Relaxed surfaces of Cs3Mo15Te17 (P63/m)

Miller indices refer to the conventional cell with roughly a = 10.4 Å, c = 21.9 Å. A slab's termination, or an adsorbate's site, needn't be the most stable one. Unless it was free, the lattice is the bulk crystal's, which may come from another functional.

A (10-10) slab (6 Cs, 30 Mo and 34 Te atoms), relaxed in RPBE:
70
Lattice="10.7523 0 0 0 21.921 0 0 0 25.6917" pbc="T T F"
Te 6.697 14.091 8.447
Te 6.697 18.791 8.447
Cs 0.077 13.55 8.467
Cs 0.077 19.331 8.467
Te 3.538 11.839 8.707
Te 3.426 16.441 8.721
Te 3.538 21.042 8.707
Mo 5.936 11.85 10.033
Mo 5.967 16.441 10.01
Mo 5.936 21.031 10.033
Mo 4.427 14.117 10.13
Mo 4.427 18.764 10.13
Te 8.575 11.831 10.996
Te 8.575 21.05 10.996
Te 8.597 16.441 11.065
Cs 5.504 5.48 11.182
Te 1.392 0.917 11.297
Te 5.369 1.441 11.319
Te 1.383 5.48 11.302
Te 5.369 9.52 11.319
Te 1.392 10.044 11.297
Mo 6.882 14.121 11.278
Mo 6.882 18.76 11.278
Mo 3.806 16.441 11.549
Te 8.952 3.109 11.625
Te 8.952 7.851 11.625
Mo 3.794 11.819 11.556
Mo 3.794 21.062 11.556
Te 2.097 14.104 11.728
Te 2.097 18.777 11.728
Mo 6.216 11.781 12.62
Mo 6.216 21.1 12.62
Mo 6.222 16.441 12.653
Mo 4.654 14.122 12.83
Mo 4.654 18.76 12.83
Mo 0.722 3.161 12.862
Mo 0.722 7.799 12.862
Mo 9.906 5.48 13.038
Mo 9.912 0.821 13.071
Mo 9.912 10.14 13.071
Te 3.279 3.143 13.964
Te 3.279 7.817 13.964
Mo 1.582 0.859 14.136
Mo 1.57 5.48 14.143
Mo 1.582 10.102 14.136
Te 7.176 14.07 14.067
Te 7.176 18.812 14.067
Mo 9.247 3.161 14.414
Mo 9.247 7.8 14.414
Te 3.984 11.877 14.395
Te 0.007 12.401 14.372
Te 3.993 16.441 14.39
Te 0.007 20.48 14.372
Te 3.984 21.004 14.395
Cs 10.625 16.441 14.509
Te 7.532 5.48 14.627
Te 7.554 0.871 14.696
Te 7.554 10.09 14.696
Mo 0.949 3.157 15.562
Mo 0.949 7.804 15.562
Mo 10.193 0.89 15.659
Mo 10.161 5.48 15.682
Mo 10.193 10.071 15.659
Te 1.838 0.879 16.985
Te 1.95 5.48 16.971
Te 1.838 10.082 16.985
Cs 5.299 2.59 17.225
Te 9.431 3.13 17.245
Te 9.431 7.83 17.245
Cs 5.299 8.371 17.225

A (10-10) slab with H added as an adsorbate (6 Cs, 1 H, 30 Mo and 34 Te atoms), relaxed in RPBE with the first 42 atoms held:
71
Lattice="10.7523 0 0 0 21.921 0 0 0 25.6917" pbc="T T F"
Cs 0.077 13.55 7.217
Te 6.697 14.091 7.197
Te 6.697 18.791 7.197
Cs 0.077 19.331 7.217
Te 3.538 11.839 7.457
Te 3.426 16.441 7.471
Te 3.538 21.042 7.457
Mo 5.936 11.85 8.783
Mo 5.967 16.441 8.76
Mo 5.936 21.031 8.783
Mo 4.427 14.117 8.88
Mo 4.427 18.764 8.88
Te 8.575 11.831 9.746
Te 8.575 21.05 9.746
Te 8.597 16.441 9.815
Cs 5.504 5.48 9.932
Te 1.392 0.917 10.047
Te 1.392 10.044 10.047
Mo 6.882 14.121 10.028
Mo 6.882 18.76 10.028
Te 5.369 1.441 10.069
Te 1.383 5.48 10.052
Te 5.369 9.52 10.069
Mo 3.794 11.819 10.306
Mo 3.806 16.441 10.299
Mo 3.794 21.062 10.306
Te 8.952 3.109 10.375
Te 8.952 7.851 10.375
Te 2.097 14.104 10.478
Te 2.097 18.777 10.478
Mo 6.216 11.781 11.37
Mo 6.222 16.441 11.403
Mo 6.216 21.1 11.37
Mo 0.722 3.161 11.612
Mo 0.722 7.799 11.612
Mo 4.654 14.122 11.58
Mo 4.654 18.76 11.58
Mo 9.912 0.821 11.821
Mo 9.906 5.48 11.788
Mo 9.912 10.14 11.821
Te 7.176 14.07 12.817
Te 7.176 18.812 12.817
Te 3.288 3.152 12.704
Te 3.28 7.813 12.711
Mo 1.623 0.864 12.915
Mo 1.574 5.484 12.892
Mo 1.584 10.1 12.886
Te 0.14 20.5 13.013
Te 3.985 11.875 13.146
Te 0.009 12.398 13.125
Te 3.989 16.44 13.14
Mo 9.246 3.144 13.159
Mo 9.248 7.804 13.164
Cs 10.621 16.353 13.225
Te 4.026 21.032 13.15
Te 7.569 0.87 13.435
Te 7.532 5.479 13.378
Te 7.557 10.092 13.446
Mo 0.96 3.147 14.318
Mo 0.953 7.808 14.312
Mo 10.171 0.934 14.443
Mo 10.165 5.488 14.428
Mo 10.194 10.069 14.411
H 10.103 20.955 14.676
Te 1.957 5.481 15.721
Te 1.841 10.083 15.735
Te 1.833 0.876 15.751
Cs 5.278 2.601 15.955
Te 9.439 3.155 15.994
Te 9.434 7.825 15.995
Cs 5.303 8.364 15.961

A (10-10) slab with H added as an adsorbate (6 Cs, 1 H, 30 Mo and 34 Te atoms), relaxed in RPBE with the first 42 atoms held:
71
Lattice="10.7523 0 0 0 21.921 0 0 0 25.6917" pbc="T T F"
Cs 0.077 13.55 7.217
Te 6.697 14.091 7.197
Te 6.697 18.791 7.197
Cs 0.077 19.331 7.217
Te 3.538 11.839 7.457
Te 3.426 16.441 7.471
Te 3.538 21.042 7.457
Mo 5.936 11.85 8.783
Mo 5.967 16.441 8.76
Mo 5.936 21.031 8.783
Mo 4.427 14.117 8.88
Mo 4.427 18.764 8.88
Te 8.575 11.831 9.746
Te 8.575 21.05 9.746
Te 8.597 16.441 9.815
Cs 5.504 5.48 9.932
Te 1.392 0.917 10.047
Te 1.392 10.044 10.047
Mo 6.882 14.121 10.028
Mo 6.882 18.76 10.028
Te 5.369 1.441 10.069
Te 1.383 5.48 10.052
Te 5.369 9.52 10.069
Mo 3.794 11.819 10.306
Mo 3.806 16.441 10.299
Mo 3.794 21.062 10.306
Te 8.952 3.109 10.375
Te 8.952 7.851 10.375
Te 2.097 14.104 10.478
Te 2.097 18.777 10.478
Mo 6.216 11.781 11.37
Mo 6.222 16.441 11.403
Mo 6.216 21.1 11.37
Mo 0.722 3.161 11.612
Mo 0.722 7.799 11.612
Mo 4.654 14.122 11.58
Mo 4.654 18.76 11.58
Mo 9.912 0.821 11.821
Mo 9.906 5.48 11.788
Mo 9.912 10.14 11.821
Te 7.176 14.07 12.817
Te 7.176 18.812 12.817
Te 3.277 7.811 12.722
Te 3.265 3.134 12.756
Mo 1.557 0.866 12.918
Mo 1.565 5.484 12.9
Mo 1.581 10.103 12.887
Te 3.985 11.876 13.147
Te 0.009 12.404 13.116
Te 3.993 16.439 13.142
Te 4.029 20.982 13.132
Mo 9.224 3.17 13.158
Mo 9.242 7.814 13.159
Cs 10.638 16.442 13.22
Te 10.746 20.498 13.186
Te 7.514 0.897 13.414
Te 7.513 5.498 13.359
Te 7.553 10.101 13.441
Mo 0.909 3.188 14.318
Mo 0.942 7.814 14.313
Mo 10.108 0.933 14.398
Mo 10.141 5.504 14.426
Mo 10.188 10.077 14.406
H 2.609 0.241 14.602
Te 1.93 5.49 15.733
Te 1.83 10.089 15.737
Te 1.67 0.99 15.925
Cs 5.371 2.831 15.92
Te 9.383 3.168 16.005
Te 9.418 7.84 15.993
Cs 5.292 8.441 15.966

A (10-10) slab with OH added as an adsorbate (6 Cs, 1 H, 30 Mo, 1 O and 34 Te atoms), relaxed in RPBE with the first 42 atoms held:
72
Lattice="10.7523 0 0 0 21.921 0 0 0 25.6917" pbc="T T F"
Cs 0.077 13.55 7.217
Te 6.697 14.091 7.197
Te 6.697 18.791 7.197
Cs 0.077 19.331 7.217
Te 3.538 11.839 7.457
Te 3.426 16.441 7.471
Te 3.538 21.042 7.457
Mo 5.936 11.85 8.783
Mo 5.967 16.441 8.76
Mo 5.936 21.031 8.783
Mo 4.427 14.117 8.88
Mo 4.427 18.764 8.88
Te 8.575 11.831 9.746
Te 8.575 21.05 9.746
Te 8.597 16.441 9.815
Cs 5.504 5.48 9.932
Te 1.392 0.917 10.047
Te 1.392 10.044 10.047
Mo 6.882 14.121 10.028
Mo 6.882 18.76 10.028
Te 5.369 1.441 10.069
Te 1.383 5.48 10.052
Te 5.369 9.52 10.069
Mo 3.794 11.819 10.306
Mo 3.806 16.441 10.299
Mo 3.794 21.062 10.306
Te 8.952 3.109 10.375
Te 8.952 7.851 10.375
Te 2.097 14.104 10.478
Te 2.097 18.777 10.478
Mo 6.216 11.781 11.37
Mo 6.222 16.441 11.403
Mo 6.216 21.1 11.37
Mo 0.722 3.161 11.612
Mo 0.722 7.799 11.612
Mo 4.654 14.122 11.58
Mo 4.654 18.76 11.58
Mo 9.912 0.821 11.821
Mo 9.906 5.48 11.788
Mo 9.912 10.14 11.821
Te 7.176 14.07 12.817
Te 7.176 18.812 12.817
Te 3.281 3.132 12.698
Te 3.278 7.816 12.739
Mo 1.587 0.853 12.879
Mo 1.569 5.485 12.886
Mo 1.59 10.102 12.897
Te 0.045 12.417 12.993
Te 3.991 16.442 13.143
Te 0.011 20.477 13.118
Te 3.989 21.005 13.144
Mo 9.249 3.164 13.164
Mo 9.265 7.793 13.162
Te 3.969 11.88 13.151
Cs 10.652 16.467 13.173
Te 7.543 5.484 13.362
Te 7.532 9.992 13.366
Te 7.555 0.873 13.465
Mo 0.955 3.165 14.307
Mo 0.946 7.797 14.309
Mo 10.208 0.882 14.41
Mo 10.159 5.47 14.435
Mo 10.216 10.163 14.486
Te 1.869 0.895 15.724
Te 1.936 5.485 15.71
Te 1.936 9.97 15.72
Cs 5.326 2.988 15.959
Te 9.443 3.107 15.996
Te 9.418 7.761 15.974
O 9.483 11.347 16.056
Cs 6.694 11.919 16.385
H 10.23 11.549 16.642

A (0001) slab (6 Cs, 30 Mo and 34 Te atoms), relaxed in r2SCAN+rVV10:
70
Lattice="10.2404 0 0 -5.1202 8.8685 0 0 0 40.9074" pbc="T T F"
Te 5.12 2.956 8.214
Te 6.995 0.385 10.466
Mo 4.529 1.611 10.506
Te 1.956 2.618 10.466
Mo 6.581 3.117 10.506
Mo 4.251 4.141 10.506
Te 6.41 5.865 10.466
Cs 0 0 12.393
Te -1.911 3.359 12.721
Te 3.167 5.534 12.721
Te -1.256 8.844 12.721
Mo 6.055 1.712 12.772
Mo 3.575 2.769 12.772
Mo 5.731 4.387 12.772
Mo 4.521 1.562 15.025
Mo 6.627 3.135 15.025
Mo 4.212 4.172 15.025
Cs 0 5.912 14.987
Te 7.093 0.348 15.064
Te 1.875 2.552 15.064
Te 6.393 5.969 15.064
Mo 6.007 1.699 17.33
Mo 3.588 2.816 17.33
Mo 5.765 4.353 17.33
Cs 0 0 17.431
Te 3.797 0.015 17.372
Te 8.329 3.281 17.372
Te 3.235 5.572 17.372
Te 0 5.912 19.011
Te 7.021 0.321 19.512
Te 1.888 2.627 19.512
Te 6.452 5.92 19.512
Mo 4.516 1.562 19.633
Mo 6.629 3.13 19.633
Mo 4.215 4.176 19.633
Mo 0.905 4.692 21.275
Mo -1.509 5.738 21.275
Mo 0.604 7.306 21.275
Te -1.331 2.948 21.395
Te 3.233 6.241 21.395
Te -1.901 8.547 21.395
Te 5.12 2.956 21.897
Cs 0 0 23.476
Te 1.886 3.296 23.535
Te -3.209 5.587 23.535
Te 1.323 8.853 23.535
Mo -0.645 4.516 23.577
Mo 1.532 6.052 23.577
Mo -0.887 7.169 23.577
Te -1.272 2.899 25.844
Te 3.245 6.317 25.844
Te -1.973 8.521 25.844
Cs 5.12 2.956 25.92
Mo 0.908 4.697 25.882
Mo -1.507 5.734 25.882
Mo 0.599 7.307 25.882
Mo -0.61 4.481 28.135
Mo 1.545 6.099 28.135
Mo -0.934 7.157 28.135
Te 6.376 0.025 28.186
Te 1.953 3.334 28.186
Te 7.031 5.51 28.186
Cs 0 0 28.514
Te -1.289 3.004 30.442
Mo 0.87 4.727 30.402
Mo -1.461 5.752 30.402
Te 3.164 6.25 30.442
Mo 0.592 7.258 30.402
Te -1.874 8.483 30.442
Te 0 5.912 32.693

A (10-11) slab (12 Cs, 60 Mo and 68 Te atoms), relaxed in r2SCAN+rVV10 with the first 86 atoms held:
140
Lattice="10.2404 0 0 5.1202 23.4098 0 0 0 34.8283" pbc="T T F"
Mo 1.506 2.829 12.489
Mo 5.744 14.44 12.719
Mo 0.879 0.16 12.924
Te 6.989 2.642 12.946
Mo 6.656 11.833 13.002
Te 3.209 5.023 13.222
Mo 9.344 7.477 13.229
Te 13.466 19.059 13.243
Mo 6.017 9.213 13.392
Te 12.151 11.667 13.399
Te 7.015 21.041 13.377
Mo 8.705 4.857 13.619
Te 8.372 14.048 13.675
Mo 4.241 16.531 13.696
Mo 9.616 2.251 13.902
Mo 3.615 13.861 14.132
Mo 11.749 7.075 14.21
Mo 4.464 11.256 14.411
Mo 5.732 18.684 14.445
Cs 10.24 22.867 14.464
Te 14.017 22.936 14.464
Te 7.004 6.792 14.617
Mo 11.12 4.427 14.671
Mo 6.656 16.1 14.749
Te 3.779 8.655 15.041
Te 1.924 1.771 15.073
Mo 6.002 13.452 15.132
Te 12.151 15.94 15.148
Te 10.24 9.11 15.221
Te 8.356 18.179 15.394
Mo 9.628 6.487 15.647
Te 6.986 10.785 15.552
Mo 13.852 18.096 15.882
Te 8.897 3.799 16.213
Mo 4.464 15.523 16.158
Cs 5.12 3.848 16.261
Te 11.582 19.805 16.397
Te 5.12 20.255 16.588
Cs 10.24 12.798 16.73
Te 1.895 5.912 16.767
Te 3.793 12.786 16.76
Mo 6.017 17.694 16.863
Te 6.986 15.058 17.302
Te 8.375 21.682 17.527
Mo 9.344 19.046 17.965
Te 6.447 0.545 18.068
Cs 10.24 0.533 18.098
Te 8.346 7.419 18.061
Te 10.24 16.486 18.24
Te 3.779 16.936 18.431
Cs 5.12 9.483 18.567
Te 11.584 9.531 18.616
Mo 10.897 21.218 18.67
Mo 11.749 18.645 18.946
Mo 10.852 6.844 19.181
Te 3.255 2.545 19.276
Te 7.004 18.561 19.435
Te 10.24 4.221 19.608
Te 13.45 20.801 19.68
Mo 9.359 23.289 19.696
Te 6.462 4.676 19.787
Te 8.316 11.559 19.755
Mo 8.705 20.641 20.08
Te 3.236 6.538 20.211
Mo 9.361 8.904 20.157
Mo 5.777 2.075 20.417
Te 11.584 13.804 20.365
Cs 5.12 13.873 20.365
Mo 9.628 18.056 20.383
Mo 8.732 6.255 20.618
Mo 11.746 22.879 20.696
Mo 10.864 11.08 20.926
Mo 11.12 20.21 21.132
Mo 11.776 8.473 21.209
Te 6.989 22.692 21.153
Te 8.329 1.664 21.429
Mo 4.224 4.117 21.437
Te 8.346 15.7 21.451
Mo 11.137 5.854 21.599
Te 7.031 8.307 21.606
Te 12.135 17.681 21.585
Mo 3.584 1.498 21.826
Te 3.252 10.689 21.883
Mo 9.361 13.171 21.904
Mo 9.616 22.301 22.109
Mo 8.735 10.502 22.339
Te 6.404 23.045 8.22
Te 8.355 1.618 9.318
Te 3.338 10.707 9.814
Mo 14.475 22.432 9.804
Te 1.297 3.901 9.884
Cs 5.127 3.879 9.915
Te 5.146 19.865 9.967
Cs 10.335 12.681 10.331
Te 6.459 12.887 10.401
Mo 0.621 1.178 10.457
Mo 6.551 22.017 10.768
Mo 5.733 10.227 11.022
Te 8.402 5.92 11.063
Te 12.136 21.876 11.12
Te 5.159 7.619 11.315
Te 3.195 0.726 11.423
Mo 9.344 3.224 11.488
Te 13.457 14.934 11.549
Te 11.589 8.024 11.58
Mo 8.671 0.582 11.901
Te 8.346 9.87 11.906
Mo 4.226 12.262 11.951
Cs 10.215 17.704 12.141
Mo 10.901 5.42 12.204
Te 6.44 17.166 12.153
Mo 14.715 21.425 12.18
Mo 3.611 9.637 12.406
Mo 6.63 3.694 22.422
Mo 9.58 7.911 22.624
Mo 10.886 15.316 22.648
Cs 5.146 19.037 22.688
Te 8.921 19.574 22.676
Mo 6.014 1.069 22.877
Te 1.895 3.461 22.922
Mo 11.81 12.749 22.927
Te 8.892 5.307 23.249
Mo 11.137 10.106 23.34
Te 12.144 21.807 23.279
Te 7.045 12.605 23.405
Te 5.081 5.712 23.514
Te 13.465 14.864 23.709
Mo 4.508 3.104 23.806
Te 1.839 7.41 23.765
Mo 8.81 14.723 24.061
Te 3.782 0.444 24.427
Mo 9.619 12.153 24.372
Cs 10.146 0.65 24.497
Te 8.943 9.43 24.944
Cs 5.113 9.452 24.913
Te 10.215 16.876 24.862
Te 6.902 2.624 25.014
Mo 11.126 14.309 25.024
Te 12.126 11.713 25.511
Te 8.957 13.696 26.608

A (10-11) slab (18 Cs, 90 Mo and 102 Te atoms), relaxed in r2SCAN+rVV10 with the first 82 atoms held:
210
Lattice="10.2404 0 0 5.1202 23.4098 0 0 0 43.0358" pbc="T T F"
Te 5.12 20.255 16.588
Cs 10.24 12.798 16.73
Te 1.895 5.912 16.767
Te 3.793 12.786 16.76
Mo 6.017 17.694 16.863
Te 6.986 15.058 17.302
Te 8.375 21.682 17.527
Mo 9.344 19.046 17.965
Te 6.447 0.545 18.068
Cs 10.24 0.533 18.098
Te 8.346 7.419 18.061
Te 10.24 16.486 18.24
Te 3.779 16.936 18.431
Cs 5.12 9.483 18.567
Te 11.584 9.531 18.616
Mo 10.897 21.218 18.67
Mo 11.749 18.645 18.946
Mo 10.852 6.844 19.181
Te 3.255 2.545 19.276
Te 7.004 18.561 19.435
Te 10.24 4.221 19.608
Te 13.45 20.801 19.68
Mo 9.359 23.289 19.696
Te 6.462 4.676 19.787
Te 8.316 11.559 19.755
Mo 8.705 20.641 20.08
Te 3.236 6.538 20.211
Mo 9.361 8.904 20.157
Mo 5.777 2.075 20.417
Te 11.584 13.804 20.365
Cs 5.12 13.873 20.365
Mo 9.628 18.056 20.383
Mo 8.732 6.255 20.618
Mo 11.746 22.879 20.696
Mo 10.864 11.08 20.926
Mo 11.12 20.21 21.132
Mo 11.776 8.473 21.209
Te 6.989 22.692 21.153
Te 8.329 1.664 21.429
Mo 4.224 4.117 21.437
Te 8.346 15.7 21.451
Mo 11.137 5.854 21.599
Te 7.031 8.307 21.606
Te 12.135 17.681 21.585
Mo 3.584 1.498 21.826
Te 3.252 10.689 21.883
Mo 9.361 13.171 21.904
Mo 9.616 22.301 22.109
Mo 8.735 10.502 22.339
Mo 6.629 3.716 22.418
Mo 9.584 7.896 22.619
Mo 10.852 15.324 22.652
Cs 5.12 19.508 22.671
Te 8.897 19.576 22.671
Te 1.884 3.433 22.824
Mo 6 1.067 22.879
Mo 11.776 12.74 22.956
Te 8.899 5.295 23.249
Mo 11.122 10.092 23.34
Te 12.165 21.821 23.281
Te 5.12 5.75 23.428
Te 7.031 12.58 23.355
Te 13.477 14.819 23.601
Te 1.866 7.426 23.76
Mo 4.508 3.127 23.855
Mo 8.732 14.736 24.09
Te 3.777 0.44 24.42
Mo 9.584 12.163 24.366
Cs 10.24 0.488 24.468
Te 6.462 16.445 24.605
Te 10.24 16.895 24.796
Cs 5.12 9.438 24.938
Te 7.015 2.552 24.975
Te 8.913 9.426 24.968
Mo 11.137 14.335 25.071
Te 12.106 11.699 25.509
Te 13.495 18.322 25.734
Mo 4.224 15.687 26.173
Te 3.225 4.059 26.268
Te 6.447 20.595 26.276
Cs 10.24 20.583 26.306
Te 5.12 13.126 26.447
Te 6.365 23.077 8.21
Te 8.319 1.601 9.376
Te 3.277 10.728 9.825
Mo 14.475 22.429 9.831
Te 1.272 3.897 9.897
Cs 5.123 3.88 9.959
Te 5.161 19.867 9.969
Cs 10.3 12.757 10.386
Te 6.419 12.879 10.384
Mo 0.609 1.178 10.477
Mo 6.561 22.038 10.746
Mo 5.682 10.229 11.007
Te 8.38 5.904 11.079
Te 12.157 21.853 11.183
Te 5.105 7.62 11.294
Te 3.201 0.738 11.418
Mo 9.331 3.209 11.521
Te 13.452 14.939 11.55
Te 11.558 8.02 11.571
Te 8.304 9.857 11.874
Mo 8.687 0.562 11.954
Mo 4.195 12.266 11.959
Cs 10.079 18.354 12.041
Mo 10.885 5.415 12.215
Te 6.451 17.156 12.151
Mo 14.767 21.413 12.199
Mo 3.569 9.644 12.406
Mo 1.503 2.815 12.495
Mo 5.735 14.428 12.704
Mo 0.914 0.165 12.957
Te 6.987 2.623 13.018
Mo 6.638 11.833 12.985
Te 3.199 5.033 13.229
Mo 9.324 7.487 13.236
Te 13.499 19.08 13.268
Te 7.128 20.997 13.287
Mo 5.971 9.204 13.361
Te 12.126 11.668 13.439
Mo 8.7 4.844 13.632
Te 8.358 14.053 13.657
Mo 4.246 16.529 13.685
Mo 9.631 2.231 13.934
Mo 3.601 13.868 14.131
Mo 11.731 7.087 14.204
Mo 4.446 11.26 14.426
Mo 5.75 18.694 14.448
Cs 10.279 22.898 14.456
Te 14.088 22.899 14.523
Te 6.997 6.8 14.626
Mo 11.118 4.417 14.677
Mo 6.653 16.088 14.74
Te 3.763 8.655 15.037
Te 1.95 1.78 15.084
Mo 5.997 13.444 15.122
Te 12.137 15.975 15.1
Te 10.213 9.117 15.213
Te 8.36 18.151 15.408
Te 6.983 10.77 15.521
Mo 9.624 6.485 15.652
Mo 13.858 18.1 15.89
Mo 4.458 15.519 16.144
Te 8.902 3.805 16.236
Cs 5.121 3.89 16.285
Te 11.576 19.805 16.394
Te 8.905 13.576 26.642
Cs 10.24 6.081 26.751
Te 6.458 6.166 26.799
Mo 5.783 17.861 26.892
Mo 6.623 15.28 27.146
Mo 5.737 3.486 27.384
Te 13.498 22.611 27.514
Te 12.121 15.229 27.627
Te 5.147 0.854 27.823
Te 8.344 17.405 27.936
Mo 14.484 19.937 27.914
Te 1.357 1.316 27.999
Te 3.17 8.191 27.952
Mo 13.828 17.293 28.295
Te 8.364 3.171 28.409
Mo 4.243 5.554 28.359
Te 6.393 10.481 28.513
Cs 10.202 10.483 28.58
Mo 4.491 14.687 28.587
Mo 5.794 22.12 28.61
Mo 3.63 2.884 28.832
Mo 6.639 19.513 28.905
Mo 5.73 7.74 29.102
Mo 6.661 5.127 29.403
Mo 5.994 16.852 29.35
Te 12.122 19.328 29.379
Te 8.355 21.712 29.596
Mo 9.389 0.767 29.675
Te 3.113 12.384 29.749
Mo 6.037 2.484 29.799
Te 1.921 4.938 29.807
Te 6.982 14.301 29.768
Te 8.374 7.348 30.018
Mo 4.207 9.806 30.079
Mo 13.843 21.547 30.05
Mo 4.506 18.953 30.332
Mo 3.618 7.156 30.54
Mo 1.551 0.327 30.63
Mo 4.476 4.556 30.82
Mo 5.714 11.967 30.837
Te 3.789 16.225 30.885
Cs 10.401 15.027 30.995
Mo 6.674 9.409 31.081
Mo 6.045 21.114 31.076
Te 7.056 0.114 31.162
Te 3.803 1.951 31.465
Mo 6.03 6.762 31.515
Te 7.029 18.442 31.486
Te 12.16 9.233 31.618
Te 10.255 2.351 31.742
Te 8.324 11.528 31.853
Te 6.981 4.067 31.956
Mo 14.799 23.152 32.029
Mo 3.679 11.342 32.29
Mo 4.511 8.793 32.559
Te 14.062 20.502 32.651
Cs 10.181 20.624 32.65
Te 3.848 6.074 33.138
Cs 10.237 6.091 33.077
Te 5.079 13.513 33.067
Mo 6.006 10.952 33.205
Te 6.963 22.653 33.211
Te 7.042 8.37 33.659
Te 3.876 10.303 34.825

A (10-10) slab (12 Cs, 60 Mo and 68 Te atoms), relaxed in r2SCAN+rVV10:
140
Lattice="10.2404 0 0 0 21.6649 0 0 0 34.117" pbc="T T F"
Te 6.408 13.933 8.185
Te 6.408 18.565 8.185
Cs 0.053 13.701 8.255
Cs 0.053 18.796 8.255
Te 3.277 11.711 8.481
Te 3.168 16.249 8.497
Te 3.277 20.787 8.481
Mo 5.713 16.249 9.747
Mo 5.68 11.709 9.766
Mo 5.68 20.789 9.766
Mo 4.186 13.946 9.882
Mo 4.186 18.551 9.882
Te 8.297 11.693 10.715
Te 8.297 20.805 10.715
Te 8.351 16.249 10.755
Te 5.102 1.431 11.017
Te 5.102 9.402 11.017
Mo 6.631 13.943 10.987
Mo 6.631 18.554 10.987
Te 1.31 0.949 11.133
Te 1.29 5.416 11.139
Te 1.31 9.883 11.133
Cs 5.122 5.416 11.157
Mo 3.564 11.694 11.283
Mo 3.59 16.249 11.295
Mo 3.564 20.803 11.283
Te 8.379 3.093 11.449
Te 8.379 7.74 11.449
Te 1.879 13.956 11.485
Te 1.879 18.541 11.485
Mo 5.965 11.654 12.334
Mo 5.965 20.843 12.334
Mo 5.995 16.249 12.356
Mo 4.446 13.951 12.546
Mo 4.446 18.546 12.546
Mo 0.633 3.12 12.705
Mo 0.633 7.713 12.705
Mo 9.311 0.816 12.87
Mo 9.326 5.416 12.868
Mo 9.311 10.016 12.87
Te 6.985 13.922 13.735
Te 6.985 18.575 13.735
Te 3.183 3.1 13.802
Te 3.183 7.733 13.802
Mo 1.474 0.824 13.925
Mo 1.474 10.008 13.925
Mo 1.481 5.416 13.954
Te 3.752 11.771 14.092
Te 10.203 12.269 14.093
Te 3.808 16.249 14.14
Cs 10.228 16.249 14.094
Te 10.203 20.228 14.093
Te 3.752 20.726 14.092
Mo 8.674 3.116 14.214
Mo 8.674 7.716 14.214
Te 6.979 0.927 14.415
Te 6.957 5.416 14.442
Te 6.979 9.905 14.415
Mo 0.848 3.122 15.362
Mo 0.848 7.71 15.362
Mo 9.603 0.84 15.482
Mo 9.584 5.416 15.473
Mo 9.603 9.992 15.482
Te 1.868 0.956 16.741
Te 1.888 5.416 16.746
Te 1.868 9.876 16.741
Te 8.863 3.104 17.022
Te 8.863 7.728 17.022
Cs 5.149 13.839 17.045
Cs 5.149 18.659 17.045
Cs 5.091 3.006 17.072
Cs 5.091 7.826 17.072
Te 1.377 13.937 17.095
Te 1.377 18.561 17.095
Te 8.373 11.788 17.376
Te 8.352 16.249 17.37
Te 8.373 20.709 17.376
Mo 0.638 11.673 18.635
Mo 0.657 16.249 18.644
Mo 0.638 20.824 18.635
Mo 9.393 13.955 18.755
Mo 9.393 18.543 18.755
Te 3.261 11.76 19.702
Te 3.283 16.249 19.675
Te 3.261 20.738 19.702
Mo 1.567 13.949 19.903
Mo 1.567 18.548 19.903
Te 6.488 0.939 20.025
Te 0.037 1.437 20.024
Cs 0.012 5.416 20.023
Te 6.432 5.416 19.977
Te 0.037 9.396 20.024
Te 6.488 9.894 20.025
Mo 8.767 11.657 20.192
Mo 8.76 16.249 20.163
Mo 8.767 20.841 20.192
Te 7.058 13.932 20.315
Te 7.058 18.565 20.315
Te 3.256 3.09 20.382
Te 3.256 7.743 20.382
Mo 0.929 11.649 21.247
Mo 0.915 16.249 21.249
Mo 0.929 20.848 21.247
Mo 9.608 13.952 21.412
Mo 9.608 18.545 21.412
Mo 5.795 3.118 21.571
Mo 5.795 7.714 21.571
Mo 4.275 0.822 21.783
Mo 4.246 5.416 21.761
Mo 4.275 10.011 21.783
Te 8.362 3.124 22.632
Te 8.362 7.709 22.632
Te 1.861 13.925 22.668
Te 1.861 18.572 22.668
Mo 6.676 0.862 22.834
Mo 6.65 5.416 22.822
Mo 6.676 9.97 22.834
Te 8.93 11.782 22.984
Cs 5.119 16.249 22.96
Te 8.95 16.249 22.978
Te 8.93 20.716 22.984
Mo 3.609 3.11 23.13
Mo 3.609 7.722 23.13
Te 5.138 12.263 23.1
Te 5.138 20.234 23.1
Te 1.943 0.86 23.402
Te 1.89 5.416 23.362
Te 1.943 9.972 23.402
Mo 6.055 3.114 24.235
Mo 6.055 7.718 24.235
Mo 4.561 0.876 24.351
Mo 4.527 5.416 24.37
Mo 4.561 9.956 24.351
Te 6.963 0.878 25.636
Te 7.072 5.416 25.62
Te 6.963 9.954 25.636
Cs 10.188 2.869 25.862
Te 3.833 3.1 25.932
Te 3.833 7.732 25.932
Cs 10.188 7.964 25.862
